Relaxed structures from a DFT study of an interstitial N2 molecule in amorphous In-Ga-Zn oxide (In:Ga:Zn = 2:1:1)

They can include metastable forms and reference structures, such as a clean host or a free molecule. Learned potentials proposed many of the starting structures, and made any amorphous part.

A periodic cell (Ga18In36N2O99Zn18), relaxed in r2SCAN:
173
Lattice="12.996 0 0 0 12.996 0 0 0 12.996" pbc="T T T"
In 0.903 6.662 0.009
O 3.275 1.042 0.073
O 10.369 2.459 0.065
O 5.554 2.58 0.072
O 3.035 6.247 0.135
O 5.388 8.445 0.114
Zn 4.168 11.656 0.162
N 10.742 9.872 0.276
O 10.792 12.753 0.257
In 10.495 6.489 0.409
In 7.422 8.646 0.48
O 8.26 12.776 0.621
In 12.085 3.597 0.933
O 5.521 12.863 0.871
In 4.867 6.729 1.131
Ga 9.686 0.916 1.235
O 1.132 10.375 1.23
Zn 8.694 3.951 1.255
O 8.987 7.597 1.273
Zn 5.849 3.983 1.409
Zn 2.57 4.437 1.388
O 0.652 5.026 1.51
Ga 2.587 9.046 1.469
O 8.191 2.121 1.58
O 10.443 4.765 1.763
O 1.081 0.366 1.89
In 4.254 1.277 1.92
O 1.192 7.805 1.875
O 7.127 10.182 1.904
O 3.751 10.659 1.87
Zn 6.974 12.059 1.924
O 11.578 7.379 2.085
O 4.248 5.195 2.441
O 6.49 7.527 2.368
O 3.835 8.092 2.497
O 2.783 2.88 2.574
O 7.346 4.562 2.582
In 12.86 9.404 2.67
In 2.135 11.782 2.723
O 12.174 2.469 2.759
In 5.392 9.477 2.781
O 10.907 10.145 2.754
O 5.488 2.586 2.947
O 9.998 0.461 3.035
In 9.862 8.327 2.96
In 0.192 6.358 3.181
In 1.126 1.898 3.401
Ga 7.209 6.203 3.384
In 7.428 2.095 3.53
O 6.841 0.029 3.588
Ga 10.18 4.963 3.563
O 3.318 0.349 3.668
Zn 4.161 3.695 3.795
Zn 10.239 11.601 3.791
Ga 10.851 1.867 3.864
Zn 3.7 6.583 3.885
O 9.008 6.339 3.959
O 1.014 10.657 3.969
O 9.585 3.279 4.133
O 11.761 5.322 4.371
O 1.877 6.093 4.402
O 12.922 8.141 4.505
O 5.919 10.155 4.698
O 9.657 8.802 4.921
O 6.295 6.519 4.973
Ga 6.84 11.804 4.961
O 0.906 3.18 5.098
O 8.68 11.596 5.245
O 1.03 0.606 5.269
O 3.664 7.921 5.303
O 4.169 4.598 5.438
O 11.484 11.346 5.374
Ga 2.935 0.476 5.511
O 10.986 1.435 5.631
O 7.331 2.57 5.553
In 11.585 9.123 5.787
In 0.556 11.582 5.803
In 2.081 4.628 5.92
Zn 8.904 7.032 5.852
In 1.66 7.864 5.899
In 5.539 8.416 5.931
O 2.79 11.713 6.063
Ga 11.832 5.591 6.201
Zn 12.823 2.079 6.27
In 9.276 3.258 6.3
Zn 8.874 10.013 6.325
Zn 10.326 12.701 6.281
In 6.051 5.045 6.449
O 5.847 12.515 6.362
O 10.772 7.032 6.577
O 7.6 8.508 6.614
O 0.511 6.083 6.721
O 3.799 1.56 6.758
In 5.962 1.6 6.782
O 8.243 5.134 6.835
O 0.619 9.558 6.761
O 11.226 4.062 6.955
In 4.309 11.456 7.411
O 10.478 9.642 7.511
O 4.703 9.386 7.664
O 5.589 3.539 7.835
O 5.858 6.737 7.901
O 2.285 4.421 7.963
O 2.302 7.513 8.006
O 12.805 11.951 8.023
O 9.605 12.38 7.972
O 12.695 1.942 8.172
O 9.581 2.568 8.188
Zn 10.559 7.848 8.323
Ga 7.253 7.908 8.309
O 7.147 1.357 8.504
In 3.622 3.017 8.604
In 1.168 10.381 8.618
Ga 11.338 3.173 8.712
Zn 8.613 5.224 8.775
In 1.044 5.993 8.784
Ga 3.647 8.399 8.834
O 2.463 12.169 8.811
O 8.837 7.187 9.01
In 10.987 11.15 8.986
In 0.909 0.566 9.144
In 9.061 0.902 9.323
O 5.178 11.721 9.279
O 12.116 7.119 9.431
O 7.412 9.229 9.519
Zn 6.689 3.042 9.617
O 12.578 4.436 9.595
Zn 5.364 5.874 9.568
Zn 5.986 0.368 9.657
O 2.703 9.653 9.862
O 4.989 1.958 10.03
O 2.167 2.188 10.041
O 9.981 4.652 10.01
O 7.059 4.94 10.068
O 10.301 9.466 10.203
O 12.837 10.087 10.216
O 4.178 4.55 10.276
O 4.414 7.532 10.325
O 10.84 2.291 10.387
Zn 3.448 11.496 10.372
O 10.267 12.528 10.528
Ga 11.386 5.711 10.566
In 6.579 10.705 10.592
Ga 8.818 8.378 10.672
Ga 11.837 8.51 10.736
O 1.5 5.79 10.881
In 0.885 3.587 11.027
O 7.31 12.636 11.009
O 0.261 0.008 11.071
O 8.083 2.245 11.052
Ga 9.573 3.332 11.408
O 10.433 7.249 11.439
Ga 3.212 5.419 11.521
O 4.816 10.536 11.625
In 11.536 0.936 11.741
In 3.946 2.454 11.716
O 7.635 7.38 11.703
Ga 4.256 8.756 11.725
Ga 7.337 5.589 11.818
O 8.182 9.964 11.939
In 1.131 10.086 11.994
O 2.444 11.718 12.086
In 9.212 11.731 12.107
O 12.966 8.286 12.167
O 12.031 5.278 12.33
O 2.565 3.821 12.42
O 8.861 4.765 12.503
O 0.13 2.337 12.555
O 2.671 8.793 12.617
In 6.972 1.152 12.656
In 1.346 0.468 12.821
O 5.899 5.344 12.919
N 11.644 10.378 12.906

A periodic cell (Ga18In36N2O99Zn18), relaxed in HSE06:
173
Lattice="12.996 0 0 0 12.996 0 0 0 12.996" pbc="T T T"
O 5.575 2.593 0.03
In 0.895 6.66 0.034
O 3.257 1.101 0.069
O 10.365 2.462 0.062
O 3.026 6.284 0.103
O 5.399 8.416 0.089
Zn 4.165 11.621 0.16
O 10.746 12.763 0.229
N 10.745 9.894 0.257
In 10.495 6.499 0.417
In 7.425 8.646 0.47
O 8.23 12.808 0.61
In 12.077 3.608 0.933
O 5.478 12.88 0.861
In 4.863 6.723 1.121
Ga 9.672 0.922 1.236
O 1.136 10.372 1.246
Zn 8.695 3.958 1.279
O 9.01 7.641 1.275
Zn 5.851 3.978 1.393
Zn 2.554 4.422 1.391
O 0.647 5.04 1.518
Ga 2.59 9.045 1.47
O 8.211 2.13 1.627
O 10.443 4.774 1.769
O 1.11 0.37 1.889
In 4.216 1.274 1.921
O 1.193 7.815 1.894
O 7.08 10.189 1.856
O 3.747 10.649 1.879
Zn 6.935 12.066 1.897
O 11.584 7.356 2.096
O 4.216 5.197 2.417
O 6.485 7.522 2.361
O 3.845 8.089 2.482
O 2.769 2.868 2.591
O 7.326 4.575 2.579
In 12.886 9.413 2.697
In 2.143 11.783 2.719
O 12.182 2.479 2.756
In 5.394 9.465 2.772
O 10.941 10.13 2.761
O 5.476 2.572 2.921
O 10.035 0.459 3.02
In 9.899 8.322 2.963
In 0.196 6.369 3.195
In 1.117 1.895 3.408
Ga 7.205 6.208 3.387
In 7.392 2.056 3.528
O 6.839 0.002 3.581
Ga 10.194 4.974 3.57
O 3.338 0.322 3.667
Zn 4.171 3.705 3.779
Zn 10.277 11.6 3.785
Ga 10.853 1.877 3.859
Zn 3.674 6.598 3.874
O 9.005 6.337 3.958
O 1.039 10.668 3.972
O 9.618 3.299 4.161
O 11.766 5.35 4.382
O 1.867 6.094 4.42
O 12.938 8.157 4.526
O 5.931 10.138 4.679
O 9.69 8.789 4.914
O 6.29 6.52 4.977
Ga 6.851 11.788 4.956
O 0.932 3.158 5.111
O 8.688 11.58 5.229
O 1.055 0.585 5.262
O 3.657 7.934 5.3
O 4.168 4.599 5.431
O 11.515 11.336 5.377
Ga 2.954 0.465 5.507
O 7.361 2.5 5.541
O 11.023 1.415 5.609
In 11.599 9.128 5.799
In 0.582 11.569 5.803
In 2.085 4.621 5.916
Zn 8.919 7.032 5.851
In 1.667 7.86 5.923
In 5.539 8.414 5.911
O 2.806 11.718 6.097
Ga 11.833 5.597 6.214
Zn 12.832 2.055 6.271
In 9.263 3.279 6.298
Zn 8.885 9.997 6.303
Zn 10.35 12.696 6.277
O 5.866 12.498 6.361
In 6.027 5.069 6.467
O 10.777 7.037 6.596
O 7.598 8.502 6.605
O 3.83 1.551 6.74
O 0.514 6.074 6.732
In 5.979 1.588 6.784
O 8.218 5.12 6.842
O 0.64 9.569 6.781
O 11.212 4.075 6.962
In 4.338 11.435 7.403
O 10.483 9.649 7.501
O 4.718 9.374 7.644
O 5.586 3.533 7.818
O 2.29 4.405 7.948
O 5.864 6.736 7.912
O 2.321 7.475 7.999
O 9.609 12.394 7.964
O 12.772 11.944 8.059
O 12.699 1.939 8.176
O 9.586 2.57 8.167
Ga 7.253 7.917 8.302
Zn 10.567 7.861 8.342
O 7.145 1.351 8.508
In 3.625 3.016 8.598
In 1.147 10.407 8.642
Ga 11.339 3.168 8.706
Zn 8.611 5.235 8.789
In 1.051 5.97 8.781
Ga 3.645 8.398 8.812
O 2.422 12.187 8.834
O 8.832 7.195 9.007
In 10.956 11.152 8.981
In 0.891 0.573 9.165
In 9.073 0.918 9.299
O 5.164 11.721 9.272
O 12.125 7.107 9.45
O 7.407 9.227 9.523
Zn 6.675 3.039 9.622
O 12.568 4.419 9.61
Zn 5.364 5.881 9.586
Zn 5.98 0.367 9.657
O 2.709 9.658 9.814
O 4.972 1.959 10.024
O 2.163 2.204 10.036
O 9.977 4.651 10.031
O 7.054 4.939 10.079
O 10.326 9.438 10.172
O 4.167 4.555 10.278
O 4.408 7.543 10.309
O 12.867 10.075 10.263
O 10.809 2.271 10.374
Zn 3.43 11.488 10.367
O 10.23 12.521 10.519
Ga 11.389 5.703 10.58
In 6.563 10.695 10.583
Ga 8.827 8.381 10.67
Ga 11.86 8.497 10.752
O 1.484 5.766 10.866
O 8.076 2.226 11.046
In 0.889 3.582 11.026
O 7.258 12.619 11.031
O 0.25 0.049 11.095
Ga 9.556 3.324 11.41
Ga 3.19 5.423 11.514
O 10.444 7.251 11.452
O 4.811 10.522 11.612
In 11.515 0.945 11.74
In 3.95 2.481 11.708
O 7.663 7.376 11.713
Ga 4.254 8.744 11.721
Ga 7.34 5.589 11.826
O 8.188 9.971 11.925
In 1.127 10.093 12.027
O 2.435 11.732 12.096
In 9.169 11.758 12.098
O 12.976 8.278 12.195
O 12.023 5.289 12.35
O 2.567 3.835 12.421
O 8.844 4.745 12.512
In 6.944 1.146 12.633
O 0.116 2.358 12.554
O 2.681 8.828 12.619
In 1.35 0.494 12.822
O 5.899 5.353 12.919
N 11.646 10.407 12.92
